Relaxed structures from a DFT study of Ge on Ga's site next to O on N's site in GaN (P63mc)

They can include metastable forms, forms that only their symmetry keeps from distorting, and reference structures, such as a clean host or a free molecule. Many lattices were held, and may come from another functional. Learned potentials proposed many of the starting structures, and made any amorphous part.

A supercell with the defect (35 Ga, 1 Ge, 35 N and 1 O atoms), relaxed in r2SCAN:
72
Lattice="-7.9599 2.7574 5.1846 7.9599 -2.7574 5.1846 4.7759 8.2721 5.1846" pbc="T T T"
N -0.004 1.833 1.964
Ga -1.59 0.911 2.621
Ga 1.593 0.92 2.578
N 1.583 0.878 4.533
N 0.019 3.627 4.549
N -3.195 3.687 4.546
N 3.172 3.661 4.525
N 6.404 -1.834 4.567
N -1.651 0.929 4.582
N 4.783 0.924 4.552
Ga 4.765 4.577 5.147
Ga 4.829 -0.911 5.208
Ga -0.008 1.798 5.192
Ga 3.18 1.825 5.175
Ga 6.373 1.847 5.187
Ga -3.225 1.856 5.199
Ga -1.57 4.531 5.199
Ga 1.589 4.581 5.189
Ga 3.186 7.353 5.188
N -0.009 1.836 7.142
N 3.177 1.828 7.128
N 6.369 1.831 7.138
N -3.2 1.858 7.146
N -4.78 4.611 7.13
N -1.592 4.587 7.149
N 1.587 4.6 7.147
N 4.765 4.554 7.087
N 0.01 7.35 7.138
N 6.393 7.374 7.09
N 4.784 -0.924 7.157
N 7.928 4.605 7.151
N 3.209 7.338 7.165
Ga 4.831 6.397 7.661
Ga 1.584 0.916 7.761
Ga 4.777 0.919 7.781
Ga 7.959 0.914 7.781
Ga -1.614 0.953 7.801
Ga -3.192 3.688 7.785
Ga 0.002 3.676 7.787
Ga 3.177 3.671 7.759
Ga 6.357 3.668 7.796
Ga 9.511 3.686 7.799
Ga -4.783 6.447 7.761
Ga -1.585 6.436 7.764
Ga 1.598 6.439 7.798
Ga 7.956 6.439 7.8
Ga -0.002 9.187 7.769
O 5.463 6.022 9.39
N 1.601 0.938 9.711
N 6.423 3.572 9.745
N 0.015 3.689 9.739
N 3.19 3.708 9.715
N 9.564 3.662 9.749
N -1.599 6.434 9.712
N 8.067 6.431 9.748
N -3.19 9.191 9.713
N -0.017 9.199 9.717
N 1.565 6.486 9.764
Ga 4.835 4.516 10.347
Ga 6.449 7.323 10.35
Ga -1.593 10.127 10.334
Ga 0.02 1.849 10.378
Ga 3.186 1.856 10.36
Ga 1.598 4.628 10.375
Ga 7.971 4.584 10.366
Ge 3.267 7.319 10.387
Ga -0.035 7.376 10.384
N 1.583 4.609 12.325
N 4.777 4.613 12.291
N 6.35 7.34 12.295
N 3.107 7.398 12.367
Ga 4.737 6.454 12.935

A supercell with the defect (35 Ga, 1 Ge, 35 N and 1 O atoms), relaxed in HSE06:
72
Lattice="-7.9599 2.7574 5.1846 7.9599 -2.7574 5.1846 4.7759 8.2721 5.1846" pbc="T T T"
N -0.004 1.833 1.964
Ga -1.59 0.91 2.62
Ga 1.594 0.92 2.576
N 1.584 0.879 4.533
N -3.195 3.686 4.547
N 3.172 3.661 4.526
N 6.402 -1.834 4.568
N -1.652 0.928 4.584
N 4.783 0.923 4.552
N 0.018 3.628 4.551
Ga 4.765 4.578 5.147
Ga 4.826 -0.912 5.206
Ga -0.008 1.798 5.192
Ga 3.181 1.826 5.174
Ga 6.373 1.846 5.186
Ga -3.225 1.855 5.198
Ga -1.571 4.535 5.197
Ga 1.589 4.581 5.189
Ga 3.187 7.352 5.186
N -0.009 1.836 7.143
N 3.177 1.828 7.128
N 6.37 1.83 7.138
N -3.2 1.858 7.147
N -4.779 4.611 7.13
N -1.591 4.588 7.149
N 1.588 4.6 7.148
N 4.766 4.554 7.088
N 0.01 7.35 7.139
N 6.393 7.374 7.09
N 4.785 -0.925 7.157
N 7.929 4.604 7.151
N 3.211 7.336 7.166
Ga 4.834 6.395 7.662
Ga 1.584 0.917 7.761
Ga 4.778 0.918 7.78
Ga 7.959 0.914 7.781
Ga -1.615 0.952 7.8
Ga -3.191 3.688 7.783
Ga 0.002 3.676 7.787
Ga 3.178 3.672 7.758
Ga 6.358 3.668 7.794
Ga 9.511 3.685 7.798
Ga -4.783 6.446 7.76
Ga -1.585 6.436 7.764
Ga 1.599 6.439 7.797
Ga 7.957 6.439 7.799
Ga -0.002 9.187 7.768
O 5.46 6.025 9.393
N 1.601 0.937 9.712
N 6.423 3.575 9.745
N 0.015 3.69 9.74
N 3.192 3.707 9.716
N 9.563 3.662 9.75
N -1.6 6.434 9.713
N 8.065 6.431 9.748
N -3.19 9.191 9.713
N -0.018 9.2 9.717
N 1.565 6.487 9.766
Ga 4.835 4.519 10.346
Ga 6.448 7.324 10.348
Ga -1.593 10.127 10.334
Ga 0.018 1.849 10.377
Ga 3.186 1.856 10.36
Ga 1.599 4.628 10.375
Ga 7.971 4.583 10.366
Ge 3.26 7.323 10.389
Ga -0.035 7.376 10.383
N 1.583 4.609 12.326
N 4.777 4.613 12.291
N 6.351 7.341 12.294
N 3.105 7.399 12.368
Ga 4.738 6.454 12.933

A supercell with the defect (35 Ga, 1 Ge, 35 N and 1 O atoms), relaxed in PBEsol:
72
Lattice="-7.9599 2.7574 5.1846 7.9599 -2.7574 5.1846 4.7759 8.2721 5.1846" pbc="T T T"
N -0.004 1.833 1.963
Ga -1.59 0.913 2.619
Ga 1.593 0.921 2.578
N 1.584 0.881 4.533
N 0.02 3.629 4.549
N -3.196 3.689 4.546
N 3.172 3.661 4.526
N 6.403 -1.835 4.566
N -1.648 0.936 4.578
N 4.783 0.923 4.551
Ga 4.765 4.577 5.148
Ga 4.827 -0.912 5.206
Ga -0.007 1.8 5.192
Ga 3.181 1.826 5.176
Ga 6.372 1.846 5.187
Ga -3.223 1.857 5.198
Ga -1.57 4.532 5.198
Ga 1.589 4.582 5.189
Ga 3.186 7.352 5.187
N -0.009 1.836 7.142
N 3.178 1.829 7.128
N 6.369 1.832 7.138
N -3.199 1.856 7.146
N -4.779 4.61 7.131
N -1.592 4.587 7.148
N 1.587 4.6 7.146
N 4.765 4.555 7.09
N 7.931 4.604 7.149
N 0.009 7.351 7.137
N 6.393 7.373 7.092
N 4.784 -0.923 7.156
N 3.207 7.339 7.164
Ga 4.829 6.399 7.66
Ga 1.585 0.918 7.762
Ga 4.777 0.92 7.781
Ga 7.959 0.915 7.781
Ga -1.613 0.95 7.799
Ga -3.191 3.687 7.784
Ga 0.002 3.676 7.788
Ga 3.177 3.672 7.76
Ga 6.358 3.67 7.795
Ga 9.514 3.685 7.797
Ga -4.784 6.446 7.762
Ga -1.585 6.435 7.765
Ga 1.597 6.438 7.796
Ga 7.956 6.438 7.799
Ga -0.001 9.187 7.77
O 5.453 6.027 9.397
N 1.601 0.937 9.712
N 6.422 3.575 9.745
N 0.013 3.688 9.739
N 3.187 3.706 9.716
N 9.563 3.663 9.749
N -1.6 6.433 9.713
N 8.063 6.431 9.748
N -3.189 9.19 9.715
N -0.015 9.199 9.717
N 1.565 6.481 9.76
Ga -1.592 10.126 10.335
Ga 0.019 1.848 10.378
Ga 3.185 1.856 10.362
Ga 4.832 4.511 10.351
Ga 1.597 4.626 10.375
Ga 7.97 4.584 10.366
Ge 3.275 7.317 10.378
Ga 6.45 7.328 10.353
Ga -0.033 7.374 10.383
N 1.583 4.608 12.325
N 4.776 4.611 12.294
N 6.351 7.342 12.297
N 3.112 7.395 12.367
Ga 4.74 6.453 12.938

A supercell with the defect (35 Ga, 1 Ge, 35 N and 1 O atoms), relaxed in RPBE:
72
Lattice="-7.9599 2.7574 5.1846 7.9599 -2.7574 5.1846 4.7759 8.2721 5.1846" pbc="T T T"
N -0.005 1.834 1.963
Ga -1.59 0.913 2.622
Ga 1.593 0.922 2.577
N 1.584 0.881 4.532
N 0.02 3.626 4.549
N -3.195 3.684 4.547
N 3.171 3.661 4.526
N 6.405 -1.835 4.565
N -1.646 0.922 4.582
N 4.783 0.924 4.552
Ga 4.767 4.577 5.145
Ga 4.831 -0.909 5.209
Ga -0.008 1.797 5.192
Ga 3.18 1.826 5.176
Ga 6.373 1.848 5.188
Ga -3.223 1.851 5.199
Ga -1.57 4.527 5.2
Ga 1.588 4.582 5.19
Ga 3.184 7.353 5.186
N -0.009 1.837 7.142
N 3.177 1.828 7.128
N 6.368 1.834 7.138
N -3.202 1.856 7.146
N -4.78 4.611 7.13
N 1.586 4.601 7.146
N 4.763 4.555 7.086
N 0.009 7.351 7.138
N 6.391 7.376 7.088
N 4.785 -0.923 7.158
N -1.593 4.587 7.15
N 7.928 4.606 7.151
N 3.203 7.341 7.163
Ga 4.823 6.402 7.652
Ga 1.584 0.918 7.762
Ga 4.777 0.92 7.782
Ga 7.958 0.916 7.782
Ga -1.614 0.951 7.797
Ga -3.192 3.687 7.785
Ga 0.001 3.676 7.789
Ga 3.176 3.672 7.758
Ga 6.354 3.672 7.799
Ga 9.512 3.686 7.796
Ga -4.785 6.447 7.762
Ga -1.585 6.436 7.764
Ga 1.597 6.439 7.799
Ga 7.952 6.44 7.803
Ga -0.002 9.187 7.768
O 5.464 6.02 9.386
N 1.602 0.938 9.711
N 6.421 3.57 9.749
N 0.014 3.69 9.74
N 3.187 3.706 9.715
N 9.563 3.663 9.748
N -1.595 6.434 9.712
N -3.19 9.191 9.714
N -0.015 9.198 9.716
N 8.066 6.434 9.752
N 1.576 6.486 9.764
Ga -1.592 10.127 10.332
Ga 0.02 1.849 10.378
Ga 3.186 1.855 10.361
Ga 4.827 4.513 10.354
Ga 1.598 4.629 10.375
Ga 7.968 4.585 10.365
Ge 3.293 7.306 10.376
Ga 6.447 7.331 10.356
Ga -0.029 7.375 10.385
N 1.582 4.609 12.325
N 4.775 4.613 12.296
N 6.349 7.342 12.299
N 3.111 7.395 12.361
Ga 4.737 6.455 12.937
